Relaxed point defects in Sb4Se3S3 (Pmc21)

Each is one defect in a periodic cell, named by the atoms that it adds and removes. Nearby atoms may have rearranged, and its site needn't be the most stable one. Unless it was free, the lattice is the bulk crystal's, which may come from another functional.

One interstitial Br atom (BrS18Sb24Se18, charge -1), relaxed in r2SCAN+rVV10:
61
Lattice="0 11.4071 0 0 0 11.6107 11.7391 0 0" pbc="T T T"
Sb 11.566 1.516 0.071
Se 0.033 6.864 0.058
Se 3.857 6.905 0.232
Se 7.92 6.928 0.251
S 5.963 1.955 0.925
S 9.348 2.151 0.981
S 0.053 3.774 1.071
Br 2.585 2.156 1.181
Sb 5.949 8.706 1.345
Sb 1.957 8.97 1.306
Sb 9.865 9.05 1.33
Se 3.998 10.61 2.042
Se 7.828 10.653 2.01
Se 0.041 10.896 2.106
S 5.913 5.06 3.108
S 2.03 5.11 3.184
S 9.832 5.094 3.183
Sb 7.853 3.315 3.769
Sb 4.01 3.38 3.839
Sb 0.061 3.459 3.755
S 3.992 7.823 4.03
S 7.902 7.82 4.018
S 0.075 7.823 4.074
Se 2.026 1.321 4.82
Se 9.804 1.338 4.753
Se 5.916 1.38 4.781
Sb 2.018 6.611 5.213
Sb 5.942 6.641 5.152
Sb 9.849 6.604 5.209
Sb 0.023 10.445 5.687
Sb 3.945 10.389 5.713
Sb 7.835 10.392 5.7
Se 3.956 4.332 6.241
Se 7.861 4.31 6.157
Se 0.036 4.386 6.266
S 5.88 9.103 6.829
S 1.974 9.192 6.808
S 9.776 9.177 6.8
Sb 1.973 2.35 7.196
Sb 9.823 2.358 7.159
Sb 5.905 2.354 7.253
Se 0.019 0.507 7.918
Se 3.971 0.482 7.909
Se 7.853 0.481 7.89
S 9.762 6.241 8.738
S 1.995 6.295 8.656
S 5.902 6.195 8.816
Sb 11.723 8.028 9.341
Sb 7.876 7.874 9.425
Sb 3.88 7.968 9.44
S 11.643 3.514 9.547
S 4 3.324 9.7
S 7.779 3.344 9.677
Se 1.933 9.899 10.483
Se 9.873 9.907 10.481
Se 5.868 9.794 10.574
Sb 1.871 4.818 10.719
Sb 5.858 4.567 10.772
Sb 9.801 4.724 10.875
Sb 7.781 0.812 11.317
Sb 4.189 0.623 11.376

One interstitial Br atom (BrS18Sb24Se18, charge +1), loosely relaxed in r2SCAN+rVV10:
61
Lattice="0 11.4071 0 0 0 11.6107 11.7391 0 0" pbc="T T T"
Se 0.001 7.037 0.223
Se 3.884 6.987 0.269
Se 7.827 6.938 0.38
S 1.992 2.25 0.925
S 5.896 2.237 0.947
S 9.807 2.241 0.975
Sb 1.953 9.033 1.218
Sb 9.819 8.99 1.33
Sb 5.894 8.997 1.357
Se 7.842 10.834 2.11
Se -0.001 10.862 2.076
Se 3.905 10.859 2.051
S 1.859 5.025 2.939
S 5.775 4.988 2.887
S 9.667 5.09 2.95
Sb 7.732 3.253 3.533
Sb 11.56 3.347 3.509
Sb 3.786 3.239 3.558
Br 3.746 7.82 3.648
S 11.636 7.821 3.914
S 7.713 7.871 4.046
Se 1.798 1.437 4.661
Se 5.801 1.379 4.662
Se 9.689 1.525 4.697
Sb 5.94 6.25 5.013
Sb 1.704 6.359 5.031
Sb 9.687 6.594 5.003
Sb 11.529 10.324 5.558
Sb 3.492 10.508 5.56
Sb 7.887 10.381 5.683
Se 7.724 4.369 5.929
Se 11.683 4.417 5.934
Se 3.824 4.292 5.97
S 4.808 8.557 6.525
S 1.67 9.233 6.696
S 9.743 9.113 6.801
Sb 1.849 2.395 7.096
Sb 5.753 2.391 7.061
Sb 9.754 2.376 7.174
S 6.326 9.563 7.424
Se 3.807 0.532 7.772
Se 11.622 0.561 7.772
Se 7.864 0.651 7.845
S 1.942 6.321 8.713
S 5.872 6.313 8.773
S 9.781 6.285 8.77
Sb 11.692 8.03 9.435
Sb 3.885 7.979 9.476
Sb 7.821 7.963 9.587
S 3.88 3.506 9.661
S 7.795 3.52 9.724
S 11.699 3.484 9.691
Se 1.936 10.06 10.439
Se 9.789 10 10.541
Se 5.891 9.98 10.58
Sb 1.937 4.752 10.738
Sb 5.832 4.764 10.8
Sb 9.759 4.758 10.803
Sb 0.008 0.976 11.485
Sb 3.928 0.962 11.476
Sb 7.837 0.955 11.516

One interstitial Br atom (BrS18Sb24Se18, charge +3), loosely relaxed in r2SCAN+rVV10:
61
Lattice="0 11.4071 0 0 0 11.6107 11.7391 0 0" pbc="T T T"
Se 7.572 7.05 0.288
Se 3.721 7.131 0.276
Se 11.579 7.068 0.299
S 1.849 2.26 0.984
S 5.752 2.237 1.122
S 9.698 2.309 1.056
Sb 1.808 9.056 1.427
Sb 9.592 9.176 1.447
Sb 5.751 9.205 1.483
Se 3.746 10.881 2.23
Se 11.581 10.896 2.164
Se 7.714 10.954 2.164
S 2.01 5.045 3
S 9.877 5.062 3.048
S 5.923 5.033 3.057
Sb 0.108 3.306 3.619
Sb 4.027 3.289 3.637
Sb 7.933 3.292 3.668
S 3.995 7.81 3.944
S 7.888 7.814 4.02
S 0.077 7.868 3.973
Se 2.016 1.289 4.556
Se 5.956 1.327 4.635
Se 9.83 1.333 4.699
Sb 2.019 6.577 5.028
Sb 5.931 6.548 5.071
Sb 9.846 6.554 5.065
Sb 3.932 10.286 5.627
Sb 0.043 10.299 5.704
Sb 7.868 10.376 5.767
Se 0.123 4.226 6.104
Se 3.916 4.21 6.121
Se 7.916 4.327 6.064
S 1.989 9.089 6.8
S 5.856 9.137 6.816
Sb 2.04 2.266 6.942
S 9.849 9.131 6.874
Sb 5.976 2.312 7.042
Sb 9.819 2.326 7.091
Se 3.947 0.509 7.758
Se 7.888 0.495 7.937
Se 0.129 0.584 7.873
S 5.665 6.383 8.824
S 9.54 6.421 8.92
S 1.834 6.453 8.874
S 2.484 3.053 9.488
Sb 7.587 8.106 9.479
Sb 3.722 8.226 9.467
Sb 11.469 8.202 9.499
S 4.499 3.018 9.569
Br 11.328 3.664 9.719
S 7.637 3.634 9.913
Se 9.603 10.019 10.589
Se 1.779 10.066 10.615
Se 5.714 10.089 10.639
Sb 5.716 4.951 10.887
Sb 9.407 5.073 11.071
Sb 1.778 5.352 11.07
Sb 7.726 1.232 11.523
Sb 3.846 0.919 11.609
Sb 11.651 1.003 11.585

One interstitial Br atom (BrS18Sb24Se18, atomic moments summing to 0.5 μB), loosely relaxed in r2SCAN+rVV10:
61
Lattice="0 11.4071 0 0 0 11.6107 11.7391 0 0" pbc="T T T"
Se 0.004 7.033 0.232
Se 3.894 6.99 0.272
Se 7.826 6.949 0.383
S 5.9 2.233 0.94
S 1.994 2.253 0.924
S 9.81 2.235 0.966
Sb 1.953 9.027 1.219
Sb 9.837 8.981 1.327
Sb 5.906 9.011 1.378
Se 3.904 10.866 2.035
Se 7.852 10.836 2.097
Se 0.012 10.861 2.074
S 1.833 5.031 2.949
S 5.805 4.995 2.882
S 9.686 5.101 2.963
Sb 7.733 3.253 3.546
Sb 11.555 3.351 3.511
Sb 3.779 3.249 3.566
Br 3.738 7.822 3.638
S 11.619 7.853 3.9
S 7.718 7.881 4.052
Se 1.823 1.437 4.661
Se 5.785 1.388 4.66
Se 9.689 1.489 4.706
Sb 5.929 6.264 5.015
Sb 1.688 6.376 5.049
Sb 9.701 6.612 5.039
Sb 3.526 10.483 5.535
Sb 11.537 10.276 5.562
Sb 7.84 10.391 5.623
Se 7.729 4.363 5.94
Se 11.677 4.406 5.939
Se 3.808 4.321 5.966
S 4.81 8.506 6.543
S 1.667 9.185 6.707
S 9.736 9.094 6.793
Sb 1.833 2.374 7.103
Sb 5.744 2.388 7.068
Sb 9.745 2.357 7.171
S 6.335 9.535 7.416
Se 3.798 0.511 7.756
Se 11.618 0.541 7.786
Se 7.826 0.649 7.829
S 1.946 6.323 8.705
S 5.871 6.317 8.795
S 9.788 6.291 8.774
Sb 11.695 8.048 9.409
Sb 3.886 7.985 9.471
Sb 7.813 7.976 9.58
S 3.884 3.515 9.674
S 7.797 3.532 9.735
S 11.703 3.498 9.7
Se 1.93 10.063 10.433
Se 9.793 10.017 10.528
Se 5.899 9.98 10.583
Sb 1.934 4.778 10.746
Sb 5.837 4.767 10.832
Sb 9.764 4.777 10.812
Sb 0.012 0.969 11.475
Sb 3.926 0.978 11.459
Sb 7.846 0.963 11.489

One interstitial Br atom (BrS18Sb24Se18, charge +2, atomic moments summing to 0.7 μB), loosely relaxed in r2SCAN+rVV10:
61
Lattice="0 11.4071 0 0 0 11.6107 11.7391 0 0" pbc="T T T"
Se 11.729 7.032 0.207
Se 3.893 6.959 0.31
Se 7.827 6.929 0.406
S 1.979 2.257 0.916
S 5.886 2.228 0.956
S 9.812 2.246 0.966
Sb 1.95 9.029 1.2
Sb 5.888 8.987 1.348
Sb 9.812 8.983 1.309
Se 0.011 10.859 2.034
Se 3.883 10.857 2.024
Se 7.839 10.829 2.077
S 1.85 5.038 2.941
S 5.791 4.988 2.911
S 9.682 5.096 2.96
Sb 7.739 3.246 3.542
Sb 11.559 3.382 3.512
Sb 3.786 3.24 3.559
Br 3.768 7.837 3.676
S 11.636 7.834 3.912
S 7.712 7.87 4.045
Se 1.832 1.407 4.668
Se 5.801 1.391 4.655
Se 9.689 1.493 4.701
Sb 5.936 6.255 5.024
Sb 1.706 6.377 5.038
Sb 9.686 6.618 5.016
Sb 11.538 10.313 5.533
Sb 3.504 10.533 5.563
Sb 7.87 10.428 5.658
Se 7.721 4.381 5.926
Se 11.69 4.411 5.945
Se 3.829 4.311 5.958
S 4.752 8.526 6.672
S 1.68 9.237 6.685
S 9.724 9.147 6.783
Sb 1.853 2.383 7.099
Sb 5.756 2.407 7.059
Sb 9.76 2.363 7.168
S 6.339 9.516 7.439
Se 3.823 0.535 7.78
Se 7.844 0.649 7.834
Se 11.633 0.555 7.763
S 1.991 6.332 8.709
S 5.86 6.287 8.809
S 9.748 6.293 8.756
Sb 11.684 8.049 9.424
Sb 3.902 7.944 9.525
Sb 7.809 7.938 9.609
S 3.886 3.497 9.672
S 7.788 3.51 9.729
S 11.709 3.523 9.66
Se 1.954 10.03 10.401
Se 5.881 9.968 10.548
Se 9.778 9.991 10.506
Sb 1.944 4.758 10.746
Sb 5.832 4.721 10.839
Sb 9.759 4.764 10.794
Sb 3.911 0.989 11.458
Sb 7.836 0.979 11.497
Sb 11.736 0.999 11.462
